Relaxed structures from a DFT study of P at the Σ9 (221)[1-10] symmetric tilt grain boundary in fcc Ir

They can include metastable forms and reference structures, such as a clean host or a free molecule. Learned potentials proposed many of the starting structures, and made any amorphous part.

A slab (Ir152P), relaxed in r2SCAN with the first 24 atoms held:
153
Lattice="5.4376 8.1564 0 -5.4376 8.1564 0 0 0 36.75" pbc="T T F"
Ir -2.041 6.624 16.655
Ir 0.678 6.623 16.655
Ir 3.397 6.624 16.655
Ir 0.678 14.78 16.655
Ir -0.682 4.281 17.218
Ir 2.037 4.28 17.218
Ir -0.681 12.437 17.218
Ir 2.037 12.437 17.218
Ir 0.678 2.099 17.826
Ir -2.041 10.255 17.826
Ir 0.678 10.255 17.826
Ir 3.397 10.255 17.826
Ir -3.401 6.177 18.92
Ir -0.682 6.177 18.92
Ir 2.037 6.177 18.92
Ir -0.681 14.333 18.92
Ir -4.76 8.358 19.527
Ir -2.041 8.359 19.527
Ir 0.678 8.359 19.527
Ir 3.397 8.359 19.527
Ir -0.682 2.546 20.09
Ir -3.401 10.701 20.09
Ir -0.681 10.702 20.09
Ir 2.037 10.702 20.09
Ir 0.679 1.944 6.501
Ir -2.039 10.1 6.501
Ir 0.679 10.1 6.501
Ir 3.398 10.1 6.501
Ir -3.4 7.925 7.083
Ir -0.681 7.925 7.083
Ir 2.037 7.925 7.083
Ir 4.756 7.925 7.083
Ir -2.042 5.708 7.699
Ir 0.677 5.708 7.699
Ir 3.396 5.708 7.699
Ir 0.677 13.864 7.699
Ir -0.681 3.438 8.208
Ir 2.038 3.438 8.208
Ir -0.681 11.594 8.208
Ir 2.038 11.594 8.208
Ir 0.68 1.145 8.962
Ir -2.039 9.301 8.962
Ir 0.68 9.301 8.962
Ir 3.399 9.301 8.962
Ir -3.399 7.007 9.602
Ir -0.68 7.007 9.602
Ir 2.039 7.007 9.603
Ir -0.68 15.163 9.602
Ir -2.038 4.742 10.197
Ir 0.681 4.742 10.197
Ir -2.038 12.898 10.197
Ir 0.681 12.898 10.197
Ir -0.68 2.49 10.86
Ir -3.399 10.647 10.86
Ir -0.68 10.647 10.86
Ir 2.039 10.647 10.86
Ir -4.761 8.377 11.476
Ir -2.042 8.377 11.476
Ir 0.677 8.377 11.476
Ir 3.396 8.377 11.476
Ir -3.4 6.124 12.144
Ir -0.681 6.124 12.145
Ir 2.038 6.124 12.144
Ir -0.681 14.28 12.144
Ir -2.039 3.883 12.763
Ir 0.68 3.883 12.763
Ir -2.039 12.04 12.763
Ir 0.68 12.04 12.763
Ir -0.681 1.596 13.4
Ir -3.4 9.753 13.4
Ir -0.681 9.753 13.4
Ir 2.038 9.753 13.4
Ir -4.76 7.478 14.07
Ir -2.041 7.478 14.069
Ir 0.678 7.478 14.07
Ir 3.397 7.477 14.07
Ir -3.401 5.225 14.696
Ir -0.682 5.225 14.696
Ir 2.037 5.225 14.695
Ir -0.682 13.381 14.695
Ir 0.678 2.956 15.318
Ir -2.04 11.112 15.318
Ir 0.679 11.112 15.318
Ir 3.397 11.112 15.318
Ir -3.4 8.847 15.96
Ir -0.681 8.847 15.96
Ir 2.037 8.846 15.96
Ir 4.756 8.846 15.96
Ir -2.041 4.768 20.778
Ir 0.681 4.768 20.783
Ir -2.041 12.925 20.787
Ir 0.675 12.924 20.783
Ir -3.399 7.033 21.431
Ir -0.682 7.034 21.431
Ir 2.039 7.035 21.428
Ir -0.682 15.191 21.428
Ir 0.677 1.147 22.049
Ir 0.677 9.303 22.049
Ir 3.396 9.304 22.049
Ir -2.042 9.303 22.052
Ir -0.681 3.401 22.671
Ir 2.038 3.398 22.678
Ir -0.683 11.554 22.678
Ir 2.035 11.557 22.671
Ir -2.04 5.659 23.33
Ir 0.684 5.672 23.347
Ir 3.397 5.674 23.346
Ir 0.673 13.829 23.347
Ir -3.401 7.959 23.982
Ir -0.678 7.958 23.982
Ir 2.04 7.963 23.983
Ir 4.756 7.963 23.982
Ir 0.677 2.046 24.605
Ir -2.04 10.201 24.604
Ir 0.68 10.203 24.604
Ir 3.397 10.209 24.598
Ir -0.681 4.298 25.261
Ir 2.039 4.294 25.277
Ir -0.687 12.449 25.277
Ir 2.034 12.454 25.262
Ir -2.041 6.55 25.839
Ir 0.686 6.566 25.885
Ir 3.398 6.568 25.885
Ir 0.671 14.723 25.885
Ir -3.401 8.82 26.543
Ir -0.677 8.818 26.542
Ir 2.042 8.836 26.544
Ir 4.756 8.835 26.545
Ir 0.688 2.925 27.157
Ir -2.041 11.065 27.166
Ir 0.669 11.082 27.158
Ir 3.398 11.1 27.152
Ir -3.407 5.222 27.786
Ir -0.674 5.223 27.786
Ir 2.043 5.211 27.788
Ir -0.684 13.367 27.787
Ir -2.039 7.486 28.406
Ir -4.806 7.52 28.512
Ir 0.725 7.52 28.51
Ir 3.397 7.533 28.544
Ir -0.689 1.648 29.053
Ir -3.402 9.755 29.141
Ir -0.682 9.758 29.138
Ir 2.043 9.803 29.053
Ir -2.041 3.891 29.673
Ir 0.68 3.855 29.668
Ir -2.041 12.029 29.685
Ir 0.677 12.009 29.668
Ir 2.04 6.036 30.243
Ir -0.683 14.191 30.242
Ir -3.408 6.098 30.262
Ir -0.673 6.097 30.259
P -2.06 8.165 30.607
